Relaxed structures from a DFT study of the 180° domain wall on (11-20) in wurtzite Al0.958La0.042N

They can include metastable forms and reference structures, such as a clean host or a free molecule. Learned potentials proposed many of the starting structures, and made any amorphous part.

The alloy with the wall at one place (Al115La5N120), relaxed in r2SCAN+rVV10:
240
Lattice="10.0617 0 0 0 10.8713 0 -0.0188 2.7077 23.6186" pbc="T T T"
Al 9.821 8.415 0.722
N 2.857 3.013 0.817
Al 4.776 3.01 0.833
N 7.875 2.995 0.814
Al 9.796 2.999 0.79
N 0.326 4.734 0.774
Al 2.246 4.772 0.828
Al 7.297 4.769 0.845
N 7.883 8.418 0.833
N 2.88 8.474 0.787
Al 4.768 8.456 0.798
N 0.315 10.211 0.837
Al 2.249 10.222 0.826
N 5.397 10.203 0.846
Al 7.316 10.201 0.846
N 5.392 4.766 0.876
N 0.485 7.342 2.031
N 2.87 0.306 2.323
Al 4.752 0.289 2.33
Al 9.811 0.361 2.342
N 0.344 2.142 2.328
Al 2.248 2.099 2.344
Al 7.282 2.083 2.344
Al 4.744 5.677 2.348
Al 9.816 5.654 2.278
Al 2.324 7.48 2.28
N 5.27 7.481 2.319
Al 7.157 7.492 2.314
N 7.892 0.274 2.378
N 5.381 2.072 2.354
N 2.867 5.671 2.366
N 7.904 5.736 2.354
N 2.854 2.988 3.919
Al 4.773 2.988 3.901
N 7.894 3.005 3.89
Al 9.809 3.015 3.915
N 0.338 4.834 3.919
Al 2.254 4.796 3.929
N 5.384 4.793 3.869
Al 7.295 4.812 3.903
N 2.781 8.419 3.929
Al 4.778 8.417 3.921
N 7.45 8.426 3.907
La 9.792 8.405 3.923
Al 2.322 10.313 3.925
N 5.26 10.264 3.916
Al 7.155 10.269 3.915
N 0.471 10.565 3.918
N 5.373 2.051 5.431
Al 7.28 2.077 5.422
Al 4.769 5.642 5.421
N 7.907 5.754 5.442
N 7.895 11.142 5.444
Al 2.255 2.102 5.489
N 0.351 2.152 5.499
N 2.871 5.648 5.517
Al 9.808 5.658 5.543
Al 7.155 7.508 5.503
N 2.861 11.172 5.527
Al 4.744 11.169 5.479
Al 9.823 11.238 5.492
Al 2.342 7.475 5.574
N 5.256 7.488 5.551
N 0.495 7.34 5.803
N 5.51 4.63 6.783
Al 4.79 2.933 6.989
N 7.892 2.94 6.96
Al 7.364 4.76 6.972
N 7.911 8.462 6.968
N 0.336 10.243 7.037
N 5.383 10.324 7.03
Al 7.295 10.263 7.022
Al 9.774 2.945 7.073
N 2.869 3.002 7.063
N 0.233 4.729 7.092
Al 2.13 4.77 7.05
Al 9.812 8.423 7.118
N 2.872 8.452 7.117
Al 4.766 8.547 7.069
Al 2.256 10.254 7.07
Al 7.296 2.104 8.523
N 0.373 2.034 8.598
Al 2.254 2.07 8.604
N 2.462 5.716 8.629
La 4.792 5.72 8.649
Al 9.807 5.721 8.649
N 7.803 5.764 8.577
Al 2.136 7.558 8.641
Al 7.356 7.617 8.571
N 5.51 7.891 8.627
N 2.874 11.141 8.646
N 7.872 11.14 8.62
Al 9.799 11.127 8.629
Al 4.789 11.162 8.644
N 5.357 2.115 8.651
N 0.251 7.562 8.694
N 8.062 3.129 9.852
Al 9.876 2.989 10.144
Al 4.623 2.938 10.244
N 2.734 3.021 10.177
Al 2.113 4.815 10.23
Al 7.395 4.818 10.189
N 2.875 8.405 10.192
N 7.903 8.392 10.168
Al 9.784 8.434 10.248
Al 4.793 8.519 10.217
N 0.352 10.221 10.178
Al 2.239 10.21 10.185
Al 7.301 10.176 10.184
N 0.25 4.826 10.262
N 5.372 10.318 10.264
N 5.543 4.549 10.514
La 7.198 2.15 11.731
N 5.373 7.476 11.739
Al 7.294 7.495 11.713
N 8.009 10.91 11.739
N 4.861 2.027 11.842
N 0.286 2.083 11.787
Al 2.258 2.057 11.802
N 2.874 5.681 11.76
Al 9.785 5.708 11.846
N 0.385 7.496 11.761
Al 2.284 7.497 11.766
N 2.737 11.068 11.789
Al 4.618 11.084 11.827
Al 9.859 11.099 11.778
Al 4.789 5.639 11.853
N 7.881 5.677 11.855
N 7.967 8.473 13.118
Al 2.269 4.786 13.337
N 2.879 8.409 13.317
Al 4.786 8.414 13.301
Al 9.878 8.438 13.275
N 5.372 10.203 13.328
Al 7.32 10.18 13.288
N 2.677 2.974 13.417
Al 4.572 2.986 13.389
Al 9.884 3.021 13.419
N 5.26 4.719 13.39
Al 7.217 4.739 13.42
N 0.372 4.82 13.365
N 0.343 10.214 13.35
Al 2.233 10.172 13.356
N 8.007 3.107 13.61
N 0.151 7.544 14.914
N 4.805 2.034 15.004
Al 5.306 5.618 15.048
Al 0.52 5.725 15.01
N 2.448 5.683 15.013
Al 2.909 7.505 14.986
N 4.943 7.503 14.959
Al 0.409 11.111 15.012
N 2.333 11.108 15.005
Al 5.44 11.143 14.992
N 7.378 11.101 15.015
Al 2.854 2.024 15.05
Al 8.031 2.031 15.103
N 9.951 2.018 15.056
N 7.176 5.411 15.11
La 7.82 7.52 15.162
Al 5.446 2.946 16.534
N 9.862 4.794 16.525
Al 0.516 8.45 16.519
N 2.383 8.458 16.545
N 7.357 2.902 16.635
Al 0.42 2.978 16.573
N 2.305 2.973 16.58
N 4.798 4.693 16.579
Al 7.946 4.685 16.599
Al 2.926 4.754 16.585
Al 5.296 8.447 16.584
N 9.831 10.203 16.562
Al 2.935 10.263 16.56
N 4.819 10.283 16.572
Al 7.904 10.294 16.689
N 7.118 8.63 17.064
N 4.648 7.3 17.873
Al 2.927 2.092 18.141
N 4.832 2.149 18.123
N 9.868 2.099 18.144
N 2.274 5.643 18.133
Al 5.415 5.628 18.078
Al 0.396 5.667 18.117
N 7.363 5.73 18.138
Al 2.828 7.455 18.098
N 9.958 7.501 18.058
Al 0.417 11.168 18.098
N 2.299 11.171 18.09
Al 5.424 11.246 18.134
Al 7.961 2.101 18.21
Al 8.072 7.532 18.247
N 7.354 11.205 18.237
Al 0.413 2.993 19.702
N 2.327 2.983 19.707
Al 5.429 3.011 19.709
N 7.344 3.02 19.739
Al 2.923 4.791 19.702
N 4.845 4.823 19.714
Al 7.942 4.816 19.721
N 9.853 4.798 19.694
Al 0.371 8.425 19.705
N 2.369 8.42 19.704
La 5.495 8.417 19.681
Al 2.846 10.303 19.686
Al 8.09 10.287 19.738
N 9.977 10.288 19.674
N 4.699 10.56 19.693
N 7.839 8.439 19.83
Al 0.436 5.661 21.273
N 2.314 5.657 21.271
N 7.348 5.727 21.284
Al 2.857 7.474 21.336
N 9.99 7.465 21.311
Al 0.43 11.17 21.253
N 2.308 11.176 21.285
Al 5.423 11.23 21.271
N 7.337 11.157 21.262
Al 2.931 12.965 21.279
N 4.835 13.01 21.299
Al 7.956 12.959 21.281
N 9.859 12.953 21.258
Al 5.424 5.649 21.351
Al 8.104 7.481 21.377
N 4.7 7.338 21.563
N 9.829 10.209 22.707
Al 0.397 2.993 22.798
N 2.311 2.997 22.808
Al 5.46 2.987 22.838
N 7.379 2.982 22.823
Al 2.934 4.754 22.81
Al 7.945 4.756 22.799
N 9.859 4.751 22.787
N 7.354 8.418 22.822
Al 0.431 8.464 22.814
N 2.321 8.474 22.839
Al 2.934 10.224 22.778
N 4.867 10.208 22.769
Al 7.917 10.198 22.781
N 4.855 4.719 22.859
Al 5.41 8.406 22.882
